Relaxed structures from a DFT study of an O vacancy near the interface of amorphous HfO2 on amorphous Al2O3

They can include metastable forms and reference structures, such as a clean host or a free molecule. Learned potentials proposed many of the starting structures, and made any amorphous part.

A reaction's end (Al52HHf40O157, charge +1), relaxed in r2SCAN:
250
Lattice="11 0 0 0 11 0 0 0 23.3476" pbc="T T T"
Al 3.332 7.166 0.009
O 0.767 4.507 0.137
Hf 0.063 6.541 0.271
Hf 1.223 9.487 0.287
Hf 4.704 2.264 0.426
O 2.458 0.147 0.548
O 9.681 3.076 0.489
O 3.779 5.45 0.518
O 7.092 7.237 0.64
Hf 8.182 1.833 0.787
Hf 4.49 9.996 1.017
O 10.008 8.186 1.143
Hf 8.036 8.935 1.053
O 1.796 7.621 1.152
O 4.416 7.838 1.343
O 8.605 10.973 1.471
O 7.485 4.95 1.559
O 0.982 1.902 1.657
Hf 5.373 5.796 1.816
O 6.308 9.834 1.786
O 5.069 3.728 1.937
O 4.409 1.111 2.017
O 10.177 5.58 1.994
Hf 0.053 3.721 2.116
O 0.857 9.907 2.285
O 7.059 1.759 2.589
Hf 2.328 0.704 2.757
O 3.439 9.895 2.787
O 1.681 4.373 2.921
Hf 2.855 7.954 3.068
Hf 10.6 8.475 3.119
O 8.403 9.04 3.147
Hf 8.452 5.244 3.283
O 3.883 6.257 3.3
Hf 7.387 10.9 3.348
O 9.545 3.452 3.522
O 6.587 6.415 3.479
Hf 5.284 2.567 3.626
O 1.084 7.288 3.569
O 3.446 1.838 4.12
O 9.373 6.973 4.12
O 1.246 0.836 4.443
O 7.104 3.977 4.352
O 8.951 0.567 4.481
Hf 2.632 5 4.499
O 4.536 4.166 4.558
Hf 7.406 7.915 4.684
O 6.296 9.733 4.659
O 10.703 9.209 4.964
O 6.448 1.538 5.135
Hf 8.376 2.516 5.059
O 3.083 8.288 5.191
Hf 10.742 0.136 5.495
O 1.827 3.461 5.527
Hf 5.725 5.503 5.592
O 1.228 6.038 5.752
O 7.737 6.09 5.783
O 5.685 7.552 5.783
O 4.157 0.253 6.018
Hf 10.349 7.183 6.033
Hf 4.666 9.313 5.971
Hf 2.617 1.63 6.113
O 9.998 5.078 6.133
O 10.251 2.102 6.188
O 8.53 8.618 6.173
O 3.784 5.758 6.338
O 1.4 0.032 6.848
O 8.06 3.165 6.931
O 4.34 2.807 6.995
Hf 0.616 4.172 6.97
Hf 2.524 7.172 6.963
Hf 5.619 1.245 7.183
O 0.759 8.233 7.204
O 9.868 10.635 7.405
O 7.691 0.81 7.543
O 6.228 5.018 7.508
Hf 8.37 5.108 7.506
Hf 7.912 9.826 7.579
O 5.857 10.043 7.598
O 1.561 2.469 7.816
O 3.643 8.686 7.808
O 9.504 6.934 7.853
Hf 9.398 1.812 8.091
O 1.568 5.575 8.191
O 10.071 3.836 8.408
Hf 0.596 9.93 8.356
O 3.841 0.745 8.582
Hf 4.923 4.04 8.715
O 5.986 2.333 8.931
O 10.962 0.812 9.363
O 8.376 9.236 9.373
Hf 4.261 9.902 9.405
O 8.332 5.478 9.549
Hf 2.222 1.643 9.559
O 3.161 3.499 9.584
O 4.185 5.836 9.603
O 2.097 10.334 9.716
Hf 9.399 7.346 9.859
O 0.038 8.628 9.899
O 8.851 2.212 10.006
Hf 2.164 5.288 10.022
O 5.731 8.432 10.104
O 5.888 10.93 10.292
O 0.786 3.893 10.507
Hf 9.582 4.093 10.518
O 2.287 7.23 10.521
O 5.669 3.911 10.805
Hf 5.676 1.837 10.898
O 10.454 6.071 11.016
Hf 4.419 7.205 11.057
Hf 7.226 9.596 11.069
O 3.764 1.494 11.191
Hf 10.174 0.913 11.299
O 3.636 9.137 11.282
Hf 1.52 9 11.39
O 1.32 1.513 11.524
O 8.341 7.863 11.496
O 8.218 0.297 11.767
O 10.223 2.769 12.109
O 8.263 4.436 12.063
Al 6.532 4.728 12.063
O 6.106 6.455 12.099
O 10.95 10.183 12.081
Al 0.926 3.278 12.174
Al 2.758 1.252 12.679
O 6.477 2.05 12.749
Al 10.661 6.316 12.764
O 0.921 7.591 12.922
Al 7.451 7.324 12.982
O 6.801 9.091 12.998
O 0.665 4.872 13.096
O 2.109 10.48 13.201
O 2.265 2.955 13.328
Al 8.115 1.305 13.367
Al 2.441 6.77 13.52
O 4.246 0.647 13.615
H 4.279 5.679 13.624
O 9.01 6.35 13.584
O 9.831 0.757 13.67
O 6.595 4.51 13.864
Al 0.327 10.691 13.87
Al 8.387 4.523 13.98
O 3.462 8.203 14.08
Al 5.634 1.491 14.221
O 8.643 2.795 14.313
Al 3.561 10.044 14.259
O 7.027 0.425 14.562
O 4.529 5.758 14.604
Al 1.565 4.14 14.654
Al 6.838 9.653 14.687
O 6.726 7.336 14.758
O 0.89 1.218 14.866
Al 10.25 2.131 14.906
Al 4.865 7.563 15.046
O 2.024 5.883 15.065
Al 5.543 4.465 15.242
O 10.834 9.649 15.211
O 10.862 3.833 15.312
O 5.161 9.489 15.299
O 5.283 2.692 15.493
O 8.247 9.153 15.63
O 8.427 5.184 15.797
O 3.124 10.869 15.779
Al 8.227 7.273 15.874
Al 2.206 1.379 16.026
O 2.428 3.223 15.97
O 10.008 7.058 16.186
O 9.7 1.211 16.324
Al 10.286 5.186 16.425
Al 9.34 10.406 16.361
Al 0.075 8.444 16.491
O 4.291 7.268 16.686
Al 2.349 6.274 16.815
O 5.905 4.866 16.939
Al 4.339 10.29 17.022
O 1.643 7.923 17.152
Al 5.574 2.315 17.272
O 0.776 5.497 17.338
O 7.298 2.84 17.422
Al 7.696 4.678 17.381
O 5.396 0.632 17.51
O 7.382 7.117 17.474
Al 8.589 1.658 17.583
O 10.365 9.669 17.632
O 8.049 10.99 17.607
O 2.533 1.562 17.734
Al 2.56 3.397 17.772
Al 5.63 7.565 17.804
O 9.612 4.397 17.934
O 3.23 5.152 17.917
O 5.507 9.271 17.986
O 2.95 10.073 18.191
O 4.446 3.132 18.442
Al 4.934 4.944 18.492
Al 6.793 10.318 18.623
Al 2.123 8.655 18.692
O 1.184 3.533 18.935
Al 0.2 5.045 19.016
O 7.659 5.136 19.119
Al 2.696 0.511 19.244
O 9.202 2.057 19.16
O 5.344 6.559 19.184
Al 10.706 10.363 19.229
Al 8.026 7.005 19.272
O 7.611 8.895 19.446
O 0.864 0.634 19.519
O 9.741 6.935 19.515
Al 8.851 3.844 19.612
O 0.709 8.998 19.701
O 3.091 7.913 19.931
O 1.138 6.265 19.956
O 6.719 0.442 20.094
Al 0.997 2.298 20.185
O 2.751 1.985 20.296
O 5.372 4.426 20.289
Al 3.982 3.198 20.406
O 9.466 10.764 20.389
Al 8.291 1.268 20.528
O 10.303 4.252 20.543
Al 0.028 7.565 20.473
O 3.798 10.648 20.52
Al 2.712 6.309 20.777
O 7.863 3.033 20.869
Al 5.757 6.102 20.985
O 7.285 7.02 21.004
O 2.995 4.53 21.121
Al 4.006 8.893 21.127
Al 7.265 8.767 21.16
Al 5.3 0.302 21.259
O 5.077 2.236 21.436
O 5.68 9.391 21.526
Al 6.402 3.488 21.641
O 4.348 6.97 21.717
O 0.491 2.413 21.899
Al 9.571 10.621 22.133
O 0.107 8.106 22.19
O 8.501 1.002 22.308
Al 10.404 3.878 22.337
O 6.423 5.103 22.402
O 1.956 6.35 22.426
O 8.399 9.311 22.422
O 9.468 5.561 22.715
O 3.144 8.976 22.763
Al 2.52 4.563 22.897
O 0.12 10.966 22.859
O 5.171 0.37 23.045
O 2.838 2.793 23.231
Al 1.364 1.537 23.265
O 6.631 2.719 23.294
Al 7.798 5.74 23.315

A reaction's end (Al52HHf40O157, charge +1), relaxed in r2SCAN:
250
Lattice="11 0 0 0 11 0 0 0 23.3476" pbc="T T T"
Al 3.333 7.163 0.02
O 0.764 4.503 0.141
Hf 0.064 6.539 0.271
Hf 1.225 9.486 0.297
Hf 4.703 2.252 0.427
O 9.679 3.073 0.496
O 3.778 5.448 0.532
O 2.458 0.145 0.557
O 7.102 7.247 0.626
Hf 8.181 1.83 0.79
Hf 4.5 9.992 1.028
Hf 8.048 8.935 1.069
O 1.799 7.623 1.161
O 10.023 8.191 1.153
O 4.423 7.835 1.352
O 8.613 10.975 1.479
O 7.484 4.959 1.558
O 0.982 1.898 1.67
Hf 5.375 5.786 1.822
O 6.319 9.833 1.797
O 5.072 3.72 1.941
O 4.416 1.103 2.021
O 10.181 5.582 1.999
Hf 0.06 3.722 2.12
O 0.865 9.909 2.297
O 7.066 1.759 2.597
Hf 2.333 0.7 2.767
O 3.447 9.893 2.797
O 1.687 4.372 2.929
Hf 2.865 7.95 3.073
Hf 10.613 8.472 3.131
O 8.419 9.043 3.159
Hf 8.461 5.249 3.28
O 3.893 6.254 3.309
Hf 7.407 10.905 3.359
O 9.558 3.459 3.532
O 6.6 6.419 3.486
Hf 5.291 2.565 3.631
O 1.097 7.285 3.577
O 3.454 1.839 4.124
O 9.384 6.973 4.133
O 7.122 3.985 4.363
O 8.967 0.574 4.498
O 1.263 0.825 4.464
Hf 2.643 4.996 4.507
O 4.553 4.167 4.563
Hf 7.42 7.918 4.695
O 6.309 9.739 4.663
O 10.718 9.207 4.978
O 6.465 1.547 5.146
Hf 8.395 2.526 5.073
O 3.095 8.291 5.196
Hf 10.757 0.131 5.52
O 1.84 3.457 5.535
Hf 5.742 5.506 5.598
O 1.239 6.038 5.757
O 7.749 6.104 5.804
O 5.693 7.557 5.787
O 4.175 0.261 6.02
Hf 4.68 9.32 5.972
Hf 2.627 1.625 6.126
Hf 10.357 7.191 6.053
O 10.273 2.111 6.204
O 10.005 5.087 6.153
O 8.54 8.63 6.184
O 3.797 5.756 6.344
O 1.414 0.029 6.872
O 8.079 3.172 6.946
O 4.358 2.815 6.996
Hf 0.619 4.165 6.971
Hf 2.539 7.179 6.959
Hf 5.644 1.254 7.178
O 0.773 8.232 7.223
O 9.887 10.635 7.426
O 6.246 5.022 7.515
Hf 8.384 5.117 7.527
O 7.713 0.813 7.553
Hf 7.931 9.83 7.601
O 5.872 10.061 7.597
O 1.574 2.472 7.827
O 3.654 8.697 7.804
O 9.513 6.951 7.875
Hf 9.416 1.818 8.11
O 1.568 5.577 8.19
O 10.088 3.84 8.43
Hf 0.616 9.924 8.393
O 3.848 0.766 8.577
Hf 4.929 4.038 8.701
O 6.007 2.339 8.935
O 10.982 0.811 9.382
O 8.415 9.257 9.398
Hf 4.264 9.93 9.389
O 4.204 5.853 9.55
Hf 2.226 1.646 9.572
O 3.174 3.51 9.592
O 8.361 5.486 9.569
O 2.124 10.339 9.734
Hf 9.434 7.348 9.89
O 0.077 8.617 9.938
O 8.871 2.213 10.024
Hf 2.179 5.3 10.001
O 5.759 8.424 10.019
O 5.891 10.927 10.31
O 0.817 3.897 10.526
Hf 9.593 4.097 10.548
O 2.335 7.234 10.511
O 5.641 3.927 10.815
Hf 5.678 1.85 10.897
Hf 4.506 7.234 10.981
O 10.489 6.075 11.058
Hf 7.248 9.615 11.08
O 3.769 1.494 11.192
Hf 10.193 0.902 11.32
O 3.69 9.136 11.266
O 1.328 1.5 11.539
O 8.34 7.865 11.497
Hf 1.571 8.957 11.454
O 8.222 0.3 11.769
O 10.239 2.767 12.119
O 8.24 4.435 12.067
Al 6.506 4.74 12.08
O 6.101 6.482 12.075
O 10.967 10.155 12.104
Al 0.952 3.255 12.185
H 3.277 5.934 12.28
Al 2.777 1.236 12.688
O 6.476 2.078 12.741
Al 10.766 6.298 12.809
Al 7.474 7.322 12.991
O 1.117 7.491 12.96
O 6.817 9.098 13.004
O 0.727 4.825 13.113
O 2.128 10.465 13.197
O 2.291 2.926 13.345
Al 8.108 1.329 13.363
O 4.261 0.644 13.622
O 9.067 6.342 13.577
O 9.826 0.761 13.662
Al 2.679 6.646 13.729
O 6.566 4.585 13.874
Al 0.332 10.691 13.88
Al 8.36 4.545 13.991
O 3.568 8.202 13.963
Al 5.622 1.541 14.226
O 8.632 2.813 14.303
Al 3.592 10.034 14.25
O 4.348 5.863 14.511
O 7.02 0.464 14.556
Al 1.539 4.09 14.687
O 6.747 7.302 14.748
Al 6.832 9.697 14.684
O 0.873 1.215 14.874
Al 10.228 2.132 14.909
Al 4.9 7.526 15.031
O 1.932 5.839 15.143
Al 5.368 4.604 15.15
O 10.824 9.644 15.21
O 10.84 3.821 15.334
O 5.17 9.497 15.299
O 5.21 2.795 15.411
O 8.233 9.162 15.619
O 8.419 5.2 15.799
O 3.072 10.812 15.766
Al 8.217 7.281 15.887
Al 2.194 1.345 16.039
O 2.408 3.199 15.997
O 9.993 7.067 16.203
O 9.653 1.207 16.311
Al 10.25 5.178 16.444
Al 9.325 10.406 16.356
Al 0.062 8.447 16.497
O 4.311 7.351 16.694
O 5.847 4.886 16.892
Al 2.261 6.248 16.867
Al 4.348 10.292 16.998
Al 5.51 2.388 17.178
O 1.625 7.919 17.163
O 5.305 0.714 17.329
Al 7.637 4.658 17.338
O 7.25 2.843 17.371
O 0.713 5.498 17.39
O 7.371 7.15 17.485
Al 8.525 1.652 17.561
O 10.353 9.681 17.632
O 8.024 10.972 17.606
O 2.486 1.543 17.749
Al 2.536 3.381 17.795
Al 5.628 7.615 17.82
O 9.572 4.362 17.931
O 3.193 5.171 17.936
O 5.537 9.332 18.028
O 2.966 10.064 18.196
O 4.41 3.155 18.426
Al 4.911 4.973 18.47
Al 2.124 8.655 18.695
Al 6.882 10.247 18.694
O 1.163 3.533 18.961
O 9.147 2.04 19.136
Al 0.151 5.042 19.056
O 7.618 5.12 19.083
Al 2.697 0.499 19.249
O 5.337 6.58 19.187
Al 10.701 10.363 19.232
Al 8.025 6.962 19.272
O 9.746 6.863 19.518
O 7.672 8.85 19.495
O 0.866 0.617 19.553
Al 8.816 3.826 19.585
O 0.688 8.979 19.687
O 3.072 7.908 19.946
O 1.126 6.242 19.989
O 6.717 0.424 20.091
Al 1.006 2.287 20.199
O 2.758 1.981 20.292
O 5.363 4.428 20.278
Al 3.984 3.2 20.394
O 9.459 10.767 20.389
Al 8.278 1.268 20.528
O 10.257 4.228 20.547
Al 0.019 7.549 20.474
O 3.792 10.637 20.535
Al 2.704 6.301 20.79
O 7.841 3.028 20.864
Al 5.741 6.09 20.985
O 7.291 6.976 21.018
O 2.998 4.523 21.136
Al 4.004 8.883 21.134
Al 7.273 8.719 21.202
Al 5.298 0.291 21.257
O 5.072 2.229 21.433
O 5.688 9.371 21.514
Al 6.389 3.484 21.643
O 4.343 6.966 21.724
O 0.493 2.413 21.909
Al 9.571 10.622 22.132
O 0.102 8.098 22.189
O 8.498 1 22.308
Al 10.394 3.873 22.34
O 6.399 5.093 22.415
O 1.958 6.346 22.443
O 8.409 9.305 22.436
O 9.466 5.559 22.721
O 3.149 8.974 22.774
Al 2.521 4.558 22.908
O 0.119 10.963 22.865
O 5.175 0.358 23.044
O 2.837 2.788 23.244
Al 1.363 1.535 23.276
O 6.628 2.711 23.296
Al 7.789 5.741 23.303

A reaction's end (Al52HHf40O157, charge +1), relaxed in r2SCAN:
250
Lattice="11 0 0 0 11 0 0 0 23.3476" pbc="T T T"
Al 3.327 7.159 0.012
O 0.767 4.501 0.136
Hf 0.061 6.534 0.268
Hf 1.227 9.479 0.288
Hf 4.707 2.254 0.424
O 9.683 3.072 0.489
O 3.769 5.447 0.527
O 2.462 0.14 0.552
O 7.089 7.244 0.622
Hf 8.187 1.828 0.793
Hf 4.489 9.989 1.019
O 10.01 8.181 1.147
Hf 8.039 8.931 1.068
O 1.794 7.613 1.153
O 4.413 7.835 1.345
O 7.484 4.961 1.55
O 8.601 10.97 1.48
O 0.981 1.896 1.654
Hf 5.372 5.791 1.809
O 6.305 9.827 1.793
O 5.071 3.726 1.929
O 4.412 1.109 2.02
O 10.18 5.579 1.994
Hf 0.051 3.716 2.113
O 0.866 9.894 2.288
O 7.059 1.764 2.595
Hf 2.326 0.702 2.756
O 3.445 9.895 2.794
O 1.68 4.369 2.916
Hf 2.854 7.954 3.067
Hf 10.604 8.462 3.121
O 8.402 9.041 3.154
Hf 8.448 5.248 3.275
O 3.884 6.261 3.304
Hf 7.376 10.902 3.346
O 9.536 3.453 3.514
O 6.584 6.424 3.47
Hf 5.272 2.571 3.623
O 1.089 7.273 3.574
O 3.435 1.841 4.118
O 9.368 6.972 4.121
O 7.092 3.987 4.342
O 1.23 0.847 4.43
O 8.935 0.571 4.477
Hf 2.615 5.012 4.494
O 4.519 4.168 4.554
Hf 7.397 7.919 4.684
O 6.29 9.742 4.668
Hf 8.361 2.522 5.048
O 10.695 9.213 4.958
O 6.429 1.55 5.134
O 3.071 8.293 5.191
Hf 10.727 0.145 5.478
O 1.81 3.473 5.525
Hf 5.708 5.511 5.581
O 1.213 6.041 5.762
O 7.72 6.098 5.78
O 5.668 7.56 5.775
O 4.141 0.263 6.023
Hf 10.334 7.186 6.035
Hf 4.651 9.323 5.966
Hf 2.602 1.644 6.11
O 9.982 5.083 6.13
O 10.234 2.109 6.174
O 8.519 8.62 6.176
O 3.769 5.763 6.338
O 1.383 0.045 6.833
O 8.04 3.171 6.92
O 4.32 2.824 6.991
Hf 0.602 4.185 6.971
Hf 2.513 7.179 6.964
Hf 5.603 1.268 7.177
O 0.746 8.241 7.196
O 9.847 10.643 7.391
O 7.67 0.814 7.53
O 6.207 5.029 7.498
Hf 8.35 5.112 7.5
Hf 7.89 9.833 7.576
O 5.834 10.055 7.602
O 1.545 2.481 7.815
O 3.626 8.697 7.803
O 9.491 6.936 7.854
Hf 9.376 1.816 8.075
O 1.546 5.591 8.204
Hf 0.572 9.943 8.332
O 10.051 3.838 8.402
O 3.822 0.774 8.587
Hf 4.903 4.064 8.713
O 5.967 2.358 8.926
O 10.941 0.824 9.351
O 8.36 9.247 9.371
Hf 4.262 9.931 9.38
O 8.297 5.482 9.536
Hf 2.199 1.676 9.569
O 3.144 3.525 9.585
O 4.151 5.868 9.598
O 2.074 10.354 9.695
Hf 9.386 7.35 9.855
O 0.018 8.647 9.877
O 8.802 2.202 9.978
Hf 2.135 5.304 10.037
O 5.724 8.44 10.083
O 5.881 10.947 10.291
O 0.779 3.873 10.504
Hf 9.537 4.078 10.501
O 2.258 7.252 10.561
O 5.635 3.935 10.806
Hf 5.655 1.859 10.894
O 10.428 6.035 10.982
Hf 4.409 7.242 11.044
Hf 7.211 9.603 11.071
O 3.744 1.511 11.201
O 3.639 9.177 11.245
Hf 10.146 0.895 11.278
Hf 1.527 9.073 11.34
O 1.297 1.495 11.534
O 8.331 7.867 11.499
O 8.204 0.295 11.765
O 8.228 4.435 12.049
O 10.174 2.738 12.07
Al 6.493 4.755 12.072
O 6.08 6.487 12.092
O 10.937 10.182 12.08
Al 0.875 3.261 12.175
H 1.531 6.996 12.6
Al 2.743 1.252 12.691
O 6.458 2.058 12.74
Al 10.554 6.236 12.745
O 0.75 7.596 12.796
Al 7.428 7.338 12.993
O 6.798 9.112 13.008
O 0.536 4.81 13.117
O 2.11 10.441 13.183
O 2.23 2.962 13.319
Al 8.104 1.321 13.358
O 4.222 0.653 13.643
O 8.957 6.332 13.58
O 9.813 0.75 13.676
Al 3.158 6.364 13.714
O 6.574 4.538 13.863
Al 0.319 10.687 13.863
Al 8.349 4.524 13.987
O 3.607 8.159 14.035
Al 5.615 1.518 14.229
O 8.638 2.802 14.304
Al 3.57 10.006 14.253
O 7.022 0.46 14.561
Al 1.516 4.089 14.669
O 4.55 5.861 14.671
Al 6.856 9.695 14.695
O 6.771 7.357 14.778
O 0.886 1.202 14.851
Al 10.232 2.115 14.914
O 2.062 5.792 15.065
Al 4.959 7.598 15.133
Al 5.497 4.54 15.228
O 10.838 9.639 15.203
O 5.2 9.518 15.343
O 10.844 3.796 15.359
O 5.26 2.756 15.459
O 8.258 9.176 15.64
O 8.421 5.179 15.811
O 3.079 10.791 15.776
Al 8.231 7.296 15.906
Al 2.2 1.327 16.032
O 2.41 3.173 15.971
O 10.007 7.055 16.181
O 9.69 1.204 16.333
Al 10.258 5.167 16.434
Al 9.357 10.405 16.369
Al 0.085 8.436 16.479
Al 2.305 6.236 16.812
O 4.327 7.377 16.764
O 5.906 4.862 16.952
Al 4.362 10.281 17.017
O 1.646 7.9 17.138
Al 5.551 2.356 17.229
O 0.748 5.487 17.339
O 5.339 0.686 17.394
O 7.29 2.829 17.417
Al 7.686 4.65 17.383
O 7.391 7.149 17.508
Al 8.574 1.648 17.593
O 10.384 9.661 17.63
O 8.065 10.972 17.637
O 2.511 1.532 17.74
Al 2.558 3.369 17.767
O 9.602 4.373 17.942
O 3.224 5.153 17.898
Al 5.653 7.619 17.879
O 5.548 9.33 18.067
O 2.974 10.054 18.2
O 4.425 3.14 18.438
Al 4.924 4.959 18.485
Al 2.146 8.631 18.677
Al 6.891 10.263 18.704
O 1.188 3.527 18.938
Al 0.193 5.039 19.026
O 7.661 5.124 19.122
Al 2.707 0.492 19.247
O 9.197 2.049 19.165
O 5.353 6.559 19.216
Al 10.722 10.348 19.232
Al 8.05 6.966 19.296
O 0.875 0.616 19.539
O 9.769 6.882 19.52
O 7.673 8.85 19.508
Al 8.854 3.833 19.615
O 0.722 8.974 19.686
O 3.1 7.902 19.936
O 1.157 6.248 19.953
O 6.74 0.431 20.109
Al 1.01 2.286 20.185
O 2.761 1.973 20.295
O 5.383 4.411 20.283
Al 3.991 3.187 20.393
O 9.478 10.755 20.391
Al 8.306 1.267 20.542
O 10.305 4.242 20.547
Al 0.049 7.547 20.47
O 3.806 10.637 20.535
Al 2.724 6.299 20.781
O 7.875 3.031 20.887
Al 5.752 6.08 20.999
O 7.303 6.973 21.041
O 3.011 4.521 21.125
Al 4.012 8.885 21.13
Al 7.276 8.717 21.212
Al 5.309 0.291 21.261
O 5.083 2.221 21.432
O 5.693 9.37 21.526
Al 6.402 3.474 21.643
O 4.35 6.96 21.73
O 0.497 2.406 21.899
Al 9.582 10.609 22.133
O 0.109 8.1 22.186
O 8.516 0.992 22.316
Al 10.405 3.869 22.336
O 6.398 5.082 22.423
O 1.955 6.342 22.424
O 8.413 9.302 22.44
O 9.466 5.554 22.714
O 3.145 8.969 22.765
Al 2.522 4.554 22.897
O 0.127 10.96 22.863
O 5.177 0.357 23.047
O 2.841 2.785 23.232
Al 1.368 1.53 23.264
O 6.635 2.701 23.294
Al 7.79 5.745 23.296
